Relaxed point defects in Hf3Ir (I-42m)

Each is one defect in a periodic cell, named by the atoms that it adds and removes. Nearby atoms may have rearranged, and its site needn't be the most stable one. Unless it was free, the lattice is the bulk crystal's, which may come from another functional.

One interstitial O atom (Hf36Ir12O, net moment 2.2 μB), relaxed in r2SCAN with the lattice free:
49
Lattice="0 -10.768 0 -5.384 5.384 8.4064 -21.536 0 16.8128" pbc="T T T"
Hf -1.101 -1.103 1.341
Ir -3.13 0.01 2.777
Hf -3.169 -7.601 4.239
Hf -4.342 -4.343 4.157
Ir -5.396 -8.515 5.617
Ir -5.373 -2.256 5.617
Hf -6.971 -0.014 5.584
Hf -3.798 0.011 5.584
Hf -7.669 -7.67 6.92
Hf -8.617 -2.153 7.034
Hf -6.485 -4.285 7.053
Hf -9.213 -5.386 8.4
O -5.384 -5.386 8.4
Hf -5.384 -1.557 8.4
Ir -7.64 -0.002 8.4
Hf -5.384 1.554 8.4
Hf -8.617 2.149 9.766
Hf -11.792 -9.746 9.938
Hf -7.669 -3.101 9.88
Hf -9.745 -1.026 9.938
Hf -10.756 -6.972 11.216
Ir -13.023 -5.398 11.183
Hf -10.781 -3.799 11.216
Hf -15.11 -6.428 12.643
Hf -13.937 -3.171 12.561
Hf -11.811 -1.044 12.563
Hf -12.984 2.213 12.645
Hf -16.165 -1.588 13.991
Ir -13.898 -0.014 14.023
Hf -16.14 1.585 13.991
Hf -19.252 -8.485 15.327
Hf -17.176 -6.41 15.269
Hf -15.129 -4.362 15.269
Hf -18.304 -3.235 15.441
Ir -19.281 -5.386 16.806
Ir -16.152 -2.258 16.806
Hf -17.708 -0.002 16.806
Ir -16.152 2.254 16.806
Hf -20.436 1.099 18.154
Hf -18.304 3.231 18.172
Hf -19.252 -2.286 18.286
Hf -23.123 -5.373 19.622
Hf -19.95 -5.398 19.622
Ir -21.525 -3.131 19.59
Ir -21.548 3.128 19.59
Hf -23.752 -2.217 20.967
Hf -22.579 1.041 21.05
Ir -23.791 -5.374 22.43
Hf -25.82 4.281 23.865

One interstitial H atom (HHf48Ir16, net moment 3.9 μB), relaxed in r2SCAN with the lattice free:
65
Lattice="0 0 -11.2699 0 10.6929 5.6349 10.6929 0 -5.6349" pbc="T T T"
Hf 9.659 1.032 -12.593
Hf 7.534 3.158 -12.648
Hf 3.777 -0.001 -11.275
Hf 6.92 -0.001 -11.275
Ir 5.349 2.232 -11.278
Ir 8.46 5.343 -11.278
Hf 1.049 1.049 -9.941
Hf 3.172 3.171 -9.908
Hf 7.521 7.52 -9.908
Hf 9.643 9.642 -9.941
Hf 8.498 2.193 -9.829
Hf 6.376 4.315 -9.763
Hf 4.316 6.376 -9.763
Ir 3.112 0.005 -8.454
Ir 7.581 0.005 -8.461
Hf 5.346 1.575 -8.458
Ir 0.005 3.111 -8.454
Ir 10.687 3.111 -8.461
Hf 1.576 5.346 -8.458
Hf 9.117 5.346 -8.458
Ir 10.687 7.58 -8.454
Hf 5.346 9.116 -8.458
Ir 7.581 10.686 -8.454
Hf 4.316 4.315 -7.152
Hf 6.376 6.376 -7.152
Hf 2.194 2.193 -7.086
Hf 8.498 8.498 -7.086
Hf 9.643 1.049 -6.974
Hf 7.521 3.171 -7.007
Hf 3.172 7.52 -7.007
Hf 3.773 -0.001 -5.64
Hf 6.915 -0.001 -5.64
Ir 5.344 2.232 -5.637
Hf 0 3.772 -5.64
Ir 2.232 5.343 -5.637
Ir 8.46 5.348 -5.637
Hf 0 6.915 -5.64
Ir 5.349 8.459 -5.637
Hf 1.033 1.032 -4.322
Hf 3.158 3.158 -4.267
Hf 7.534 7.533 -4.267
Hf 9.659 9.659 -4.322
Hf 8.499 2.193 -4.18
Hf 2.194 8.498 -4.18
Hf 6.377 4.315 -4.122
Hf 4.315 6.376 -4.122
Hf 5.346 1.576 -2.823
Hf 1.576 5.346 -2.823
Hf 9.116 5.346 -2.823
Hf 5.346 9.115 -2.823
Hf 2.194 2.193 -1.465
Hf 4.315 4.315 -1.523
Hf 6.377 6.376 -1.523
Hf 8.499 8.498 -1.465
Hf 3.158 7.533 -1.378
Hf 1.033 9.659 -1.323
H 0 -0.001 -0.005
Hf 0 3.776 -0.005
Ir 2.232 5.348 -0.008
Hf 0 6.919 -0.005
Ir 5.344 8.459 -0.008
Hf 2.194 8.498 1.441
Ir 0.005 7.58 2.809
Ir 3.112 10.686 2.809
Hf 1.049 9.642 4.296

One interstitial C atom (CHf48Ir16, net moment 2.5 μB), relaxed in r2SCAN with the lattice free:
65
Lattice="0 0 -11.2328 0 10.7464 5.6164 10.7464 0 -5.6164" pbc="T T T"
Ir 7.612 0.009 -14.054
Ir 10.736 3.133 -14.054
Hf 9.708 1.037 -12.576
Hf 7.569 3.176 -12.614
Hf 3.843 -0.001 -11.238
Hf 6.965 -0.001 -11.238
Ir 5.391 2.242 -11.237
Ir 8.504 5.354 -11.237
Hf 3.217 3.216 -9.885
Hf 7.529 7.529 -9.885
Hf 1.1 1.1 -9.844
Hf 8.527 2.218 -9.79
Hf 9.646 9.645 -9.844
Hf 6.404 4.341 -9.725
Hf 4.342 6.403 -9.725
Hf 5.373 1.584 -8.43
Hf 1.585 5.372 -8.43
Hf 9.161 5.372 -8.43
Hf 5.373 9.16 -8.43
Hf 2.219 2.218 -7.069
Hf 4.342 4.341 -7.134
Hf 6.404 6.403 -7.134
Hf 8.527 8.527 -7.069
Hf 9.646 1.1 -7.016
Hf 7.529 3.216 -6.975
Hf 3.217 7.529 -6.975
Hf 3.781 -0.001 -5.621
Hf 6.903 -0.001 -5.621
Ir 5.355 2.242 -5.622
Hf 0 3.78 -5.621
Ir 2.242 5.354 -5.622
Ir 8.504 5.39 -5.622
Hf 0 6.903 -5.621
Ir 5.391 8.503 -5.622
Hf 1.038 1.037 -4.283
Hf 9.708 9.707 -4.283
Hf 8.5 2.245 -4.152
Hf 3.177 3.176 -4.245
Hf 7.569 7.568 -4.245
Hf 2.246 8.499 -4.152
Hf 6.403 4.342 -4.102
Hf 4.343 6.402 -4.102
Ir 3.134 0.009 -2.806
Hf 5.373 1.593 -2.813
Ir 0.01 3.133 -2.806
Hf 1.594 5.372 -2.813
Hf 9.152 5.372 -2.813
Ir 0.01 7.611 -2.821
Ir 10.736 7.611 -2.806
Hf 5.373 9.151 -2.813
Ir 3.134 10.735 -2.821
Ir 7.612 10.735 -2.806
Hf 2.246 2.245 -1.475
Hf 4.343 4.342 -1.524
Hf 6.403 6.402 -1.524
Hf 8.5 8.499 -1.475
Hf 3.177 7.568 -1.381
Hf 1.038 9.707 -1.344
C 0 -0.001 -0.005
Hf 0 3.842 -0.005
Ir 2.242 5.39 -0.004
Hf 0 6.964 -0.005
Ir 5.355 8.503 -0.004
Hf 2.219 8.527 1.443
Hf 1.1 9.645 4.217

One interstitial N atom (Hf48Ir16N, net moment 2.3 μB), relaxed in r2SCAN with the lattice free:
65
Lattice="0 0 -11.2058 0 10.757 5.6029 10.757 0 -5.6029" pbc="T T T"
Ir 7.631 0.008 -14.03
Ir 10.748 3.125 -14.03
Hf 9.716 1.04 -12.553
Hf 7.574 3.182 -12.579
Hf 3.848 -0.001 -11.211
Hf 6.973 -0.001 -11.211
Ir 5.397 2.243 -11.209
Ir 8.513 5.358 -11.209
Hf 1.092 1.091 -9.86
Hf 3.217 3.217 -9.86
Hf 7.539 7.538 -9.86
Hf 9.664 9.664 -9.86
Hf 8.537 2.219 -9.759
Hf 6.411 4.345 -9.697
Hf 4.346 6.41 -9.697
Hf 5.378 1.584 -8.409
Hf 1.585 5.378 -8.409
Hf 9.172 5.378 -8.409
Hf 5.378 9.171 -8.409
Hf 2.219 2.219 -7.06
Hf 4.346 4.345 -7.122
Hf 6.411 6.41 -7.122
Hf 8.537 8.537 -7.06
Hf 9.664 1.091 -6.958
Hf 7.539 3.217 -6.959
Hf 3.217 7.538 -6.959
Hf 3.784 -0.001 -5.608
Hf 6.908 -0.001 -5.608
Ir 5.359 2.243 -5.61
Hf 0 3.783 -5.608
Ir 2.244 5.358 -5.61
Ir 8.513 5.397 -5.61
Hf 0 6.908 -5.608
Ir 5.397 8.512 -5.61
Hf 1.04 1.04 -4.266
Hf 9.716 9.716 -4.266
Hf 3.183 3.182 -4.24
Hf 7.574 7.573 -4.24
Hf 8.484 2.272 -4.126
Hf 6.405 4.35 -4.092
Hf 4.351 6.405 -4.092
Hf 2.273 8.483 -4.126
Ir 3.125 0.008 -2.788
Hf 5.378 1.593 -2.807
Ir 0.008 3.125 -2.789
Hf 1.593 5.378 -2.807
Hf 9.163 5.378 -2.807
Ir 0.008 7.631 -2.825
Ir 10.748 7.631 -2.789
Hf 5.378 9.162 -2.807
Ir 3.125 10.748 -2.825
Ir 7.631 10.748 -2.789
Hf 2.273 2.272 -1.487
Hf 4.351 4.35 -1.521
Hf 6.405 6.405 -1.521
Hf 8.484 8.483 -1.487
Hf 3.183 7.573 -1.373
Hf 1.04 9.716 -1.347
N 0 -0.001 -0.005
Hf 0 3.847 -0.005
Ir 2.244 5.397 -0.003
Hf 0 6.972 -0.005
Ir 5.359 8.512 -0.003
Hf 2.219 8.537 1.447
Hf 1.092 9.664 4.247

One interstitial F atom (FHf48Ir16, net moment 1.9 μB), relaxed in r2SCAN with the lattice free:
65
Lattice="0 0.0493 11.2782 0 -10.7783 5.5932 10.6354 -0.0247 -5.6391" pbc="T T T"
Hf 9.634 -1.117 -4.413
Ir 10.625 -3.279 -2.976
Ir 7.587 -0.04 -2.862
Hf 8.448 -2.26 -1.52
Ir 5.324 -2.248 -0.065
Ir 8.402 -5.434 -0.041
Hf 3.764 -0.026 -0.03
Hf 6.914 -0.026 -0.03
Hf 9.584 -1.09 1.236
Hf 7.482 -3.23 1.32
Hf 2.226 -2.281 1.347
Hf 8.466 -8.605 1.421
Hf 4.346 -4.353 1.435
Hf 6.333 -6.481 1.491
Hf 5.335 -9.242 2.769
Hf 1.624 -5.415 2.766
Hf 9.077 -5.415 2.766
Hf 5.335 -1.589 2.763
Ir 7.587 -0.013 2.801
Ir 3.075 -0.012 2.853
Hf 6.333 -4.35 4.042
Hf 0.93 -1.249 3.978
Hf 4.346 -6.478 4.098
Hf 8.466 -2.226 4.111
Hf 2.226 -8.55 4.186
Hf 7.482 -7.601 4.213
Hf 3.168 -3.204 4.206
Hf 9.584 -9.741 4.297
Hf 0.009 -3.858 5.545
Ir 5.324 -8.583 5.597
Ir 2.257 -5.407 5.596
Ir 8.402 -5.397 5.573
Ir 5.333 -2.238 5.57
F 0.557 -0.002 5.609
Hf 3.806 -0.002 5.609
Hf 6.922 -0.002 5.609
Hf 0.023 -6.979 5.662
Hf 7.496 -3.186 6.929
Hf 1.029 -9.751 6.98
Hf 3.171 -7.609 6.988
Hf 8.448 -8.571 7.052
Hf 6.321 -6.477 7.098
Hf 4.344 -4.35 7.103
Hf 2.251 -2.298 7.063
Hf 5.335 -9.219 8.415
Hf 1.602 -5.391 8.405
Hf 9.019 -5.391 8.405
Ir 0.006 -3.118 8.354
Hf 5.335 -1.562 8.396
Ir 3.075 0.009 8.364
Ir 0.006 -7.664 8.456
Ir 10.625 -7.552 8.509
Hf 2.251 -8.483 9.748
Hf 4.344 -6.432 9.707
Hf 6.321 -4.305 9.712
Hf 3.172 -3.173 9.823
Hf 1.029 -1.03 9.831
Hf 9.634 -9.714 9.945
Hf 7.496 -7.595 9.882
Hf 0.023 -3.802 11.148
Ir 5.333 -8.543 11.24
Ir 2.257 -5.375 11.215
Hf 0.009 -6.924 11.266
Hf 3.168 -7.578 12.605
Hf 0.93 -9.532 12.833

One interstitial B atom (BHf48Ir16, net moment 2.1 μB), relaxed in r2SCAN with the lattice free:
65
Lattice="0.014 0.0108 -11.2294 -0.0153 10.7935 5.6048 10.6891 -0.0135 5.6016" pbc="T T T"
Hf 0.946 1.081 -9.944
Ir 3.192 0.515 -8.674
Hf 2.069 2.296 -7.065
Hf 3.776 0.041 -5.666
Ir 5.359 2.231 -5.68
Ir 2.235 5.404 -5.615
Hf 0.009 6.99 -5.572
Hf 1.014 1.067 -4.41
Hf 3.168 3.178 -4.292
Hf 8.482 2.199 -4.193
Hf 6.336 4.301 -4.137
Hf 4.324 6.426 -4.103
Hf 2.219 8.61 -4.104
Hf 5.349 1.548 -2.87
Ir 10.633 3.202 -2.857
Ir 3.087 0.002 -2.843
Hf 1.557 5.38 -2.849
Hf 9.088 5.408 -2.795
Hf 5.431 9.175 -2.774
B 3.177 9.55 -2.105
Hf 4.297 4.326 -1.589
Hf 2.151 2.201 -1.514
Hf 6.371 6.396 -1.47
Hf 9.684 1.077 -1.358
Hf 7.505 3.161 -1.383
Hf 8.51 8.529 -1.435
Hf 3.149 7.449 -1.284
Hf 0.957 9.701 -1.31
Ir 5.379 2.244 -0.068
Hf 10.663 3.838 -0.007
Ir 2.205 5.335 0.02
Ir 8.45 5.396 0.009
Ir 5.359 8.52 0.045
Hf 6.929 10.763 -0.027
Hf 3.149 3.184 1.302
Hf 9.681 9.699 1.321
Hf 8.522 2.21 1.423
Hf 7.51 7.613 1.362
Hf 6.367 4.353 1.478
Hf 2.182 8.592 1.462
Hf 4.292 6.42 1.569
Hf 5.543 1.6 2.678
Ir 10.663 3.135 2.779
Hf 1.563 5.396 2.827
Hf 9.086 5.395 2.819
Ir -0.008 7.635 2.834
Ir 10.667 7.597 2.832
Hf 5.321 9.201 2.797
Ir 7.582 10.769 2.792
Hf 4.293 4.317 4.067
Hf 7.549 3.155 4.238
Hf 6.318 6.433 4.162
Hf 8.468 8.532 4.17
Hf 9.683 1.025 4.275
Hf 3.162 7.608 4.277
Hf 1.013 9.72 4.335
Hf 3.78 10.789 5.525
Hf 10.645 3.795 5.587
Ir 8.413 5.38 5.618
Hf 10.658 6.948 5.633
Hf 6.941 10.756 5.587
Ir 5.333 8.552 5.659
Hf 9.697 9.707 6.945
Hf 7.547 7.607 6.983
Ir 7.638 10.748 8.405
